Relaxed surfaces of InGa3Ge2S2 (C2)

Miller indices refer to the conventional cell with roughly a = 12.9 Å, b = 5.7 Å, c = 5.7 Å, beta = 116.3°. A slab's termination, or an adsorbate's site, needn't be the most stable one. Unless it was free, the lattice is the bulk crystal's, which may come from another functional.

A (11-1) slab (9 Ga, 6 Ge, 3 In and 6 S atoms), relaxed in r2SCAN with the first 8 atoms held:
24
Lattice="7.0446 0 0 -2.4504 6.6047 0 0 0 24.5305" pbc="T T F"
S 5.193 0 11.193
Ga 5.235 2.456 11.269
Ga 0.45 5.717 11.324
Ge 0.458 3.291 11.404
Ga 1.67 2.4 13.283
S 4.021 3.118 13.306
In 3.998 5.747 13.338
Ge -0.62 6.603 13.306
Ge 3.128 6.522 6.857
S 0.471 3.356 7.203
Ga 5.492 2.224 7.721
Ga 0.985 5.586 7.717
Ga 3.937 5.765 9.099
S -0.673 6.45 9.24
In 1.731 2.455 9.309
Ge 4.127 3.365 9.321
S 0.447 3.269 15.277
Ga 0.462 5.71 15.28
Ge 2.705 6.581 15.43
Ga 5.145 2.421 15.472
In 2.194 2.244 16.934
Ga 4.17 5.411 16.905
S -0.752 6.366 17.216
Ge 4.494 3.18 17.787

A (101) slab (18 Ga, 12 Ge, 6 In and 12 S atoms), relaxed in r2SCAN:
48
Lattice="5.6628 0 0 0 16.261 0 0 0 24.6938" pbc="T T F"
Ge 0.001 0.014 6.682
Ge 5.472 4.032 6.803
S 5.626 8.088 7.304
S 5.56 12.356 7.358
Ga 1.08 2.098 7.585
Ga 1.088 5.936 7.656
Ga 1.071 14.395 7.792
In 1.159 10.205 7.86
Ga 4.323 4.014 8.997
In 4.473 0.045 9.092
Ge 2.996 6.063 9.085
Ga 4.264 8.106 9.223
S 2.806 2.116 9.318
Ga 4.356 12.269 9.433
S 2.851 14.145 9.396
Ge 3.1 10.197 9.515
S 5.659 3.95 11.218
In 1.526 6.06 11.225
S 0.01 8.253 11.299
Ge 0.095 0.017 11.354
Ga 1.488 2.005 11.394
Ga 1.489 10.233 11.384
Ge 0.164 12.271 11.358
Ga 1.469 14.301 11.486
Ga 4.3 4.065 13.208
Ga 4.319 0.1 13.3
Ge 2.926 2.088 13.34
Ge 2.995 6.095 13.336
Ga 4.32 8.133 13.31
S 2.841 10.113 13.395
In 4.357 12.306 13.469
S 2.827 14.416 13.476
Ge 0.269 8.169 15.179
S 0.02 4.221 15.298
Ga 1.525 6.097 15.261
S 5.638 16.25 15.375
Ga 1.433 10.26 15.47
In 1.641 2.06 15.601
Ge 0.165 12.303 15.609
Ga 1.491 14.352 15.697
In 3.99 8.161 16.834
Ga 3.902 3.971 16.901
Ga 3.92 12.43 17.038
Ga 3.911 0.007 17.109
S 2.729 6.01 17.336
S 2.795 10.278 17.39
Ge 2.641 14.334 17.89
Ge 2.832 2.091 18.012

A (210) slab (18 Ga, 12 Ge, 6 In and 12 S atoms), relaxed in r2SCAN with the first 16 atoms held:
48
Lattice="5.7149 0 0 0.0001 16.1879 0 0 0 24.6537" pbc="T T F"
S 4.214 5.254 11.216
S 4.359 1.313 11.32
Ga 2.819 3.233 11.324
Ga 2.858 7.302 11.297
Ga 2.897 11.323 11.319
Ge 4.364 13.256 11.334
Ge 4.208 9.291 11.415
In 2.858 15.342 11.352
S 1.356 11.367 13.239
Ga 0.039 1.248 13.343
S 1.501 7.426 13.343
Ga 5.676 9.346 13.347
Ga 0 13.415 13.32
Ge 1.507 3.181 13.357
In 0 5.267 13.375
Ge 1.351 15.404 13.438
Ge 4.629 0.956 6.791
Ge 4.608 13.237 6.881
S 4.152 9.209 7.191
S 4.431 5.372 7.301
In 3.188 2.979 7.569
Ga 3.316 15.249 7.646
Ga 3.328 11.387 7.777
Ga 3.206 7.202 7.858
Ga 5.697 1.128 9.025
Ga 5.553 13.343 9.194
S 1.385 15.298 9.187
Ga 0.033 5.142 9.25
In 5.71 9.296 9.322
S 1.513 11.384 9.309
Ge 1.344 3.116 9.36
Ge 1.38 7.136 9.373
S 4.199 1.286 15.286
Ga 2.843 3.276 15.353
Ge 4.112 5.313 15.433
Ga 2.913 7.394 15.393
Ge 4.324 9.345 15.374
S 4.357 13.525 15.352
Ga 2.704 15.396 15.483
In 2.785 11.421 15.623
Ga 0.33 5.387 16.804
In 0.429 1.065 16.982
Ga 0.335 9.484 17.012
Ga 0.447 13.354 17.059
S 1.483 3.455 17.347
S 1.466 7.323 17.275
Ge 1.889 15.272 17.858
Ge 1.534 11.37 17.989

A (30-1) slab (18 Ga, 12 Ge, 6 In and 12 S atoms), relaxed in r2SCAN:
48
Lattice="5.6628 0 0 0 16.2609 0 0 0 24.7104" pbc="T T F"
Ge 3.158 15.968 6.711
Ge 3.084 4.104 6.842
S 2.65 11.93 7.184
S 2.803 8.016 7.422
In 1.776 1.834 7.468
Ga 1.733 14.215 7.638
Ga 1.756 5.876 7.845
Ga 1.68 10.003 7.902
Ga 4.14 16.173 9.005
Ga 4.017 3.904 9.153
In 4.224 12.085 9.21
Ge 5.613 14.242 9.246
S 5.512 5.969 9.282
S 5.514 1.915 9.359
Ga 4.154 7.945 9.426
Ge 5.549 9.898 9.435
S 2.635 16.118 11.123
Ge 2.84 3.786 11.278
Ga 1.281 14.098 11.271
Ga 1.289 1.918 11.357
Ge 2.797 8.021 11.435
Ga 1.342 9.958 11.406
S 2.676 12.031 11.384
In 1.347 5.884 11.515
In 4.179 16.113 13.196
S 5.508 9.966 13.327
Ga 4.174 12.039 13.305
Ge 5.628 13.977 13.275
Ge 0.008 1.95 13.432
Ga 4.12 3.818 13.353
Ga 4.113 7.899 13.44
S 5.466 5.879 13.587
Ge 2.718 12.099 15.275
Ga 1.322 14.052 15.285
S 2.683 3.821 15.352
S 2.68 16.029 15.428
Ge 2.782 7.755 15.464
In 1.393 9.913 15.5
Ga 1.186 1.832 15.558
Ga 1.309 5.824 15.705
Ga 4.511 11.994 16.809
Ga 4.587 16.121 16.865
Ga 4.565 7.782 17.072
In 4.608 3.902 17.243
S 5.635 13.981 17.288
S 5.482 10.067 17.526
Ge 0.253 1.632 17.869
Ge 0.326 6.029 18
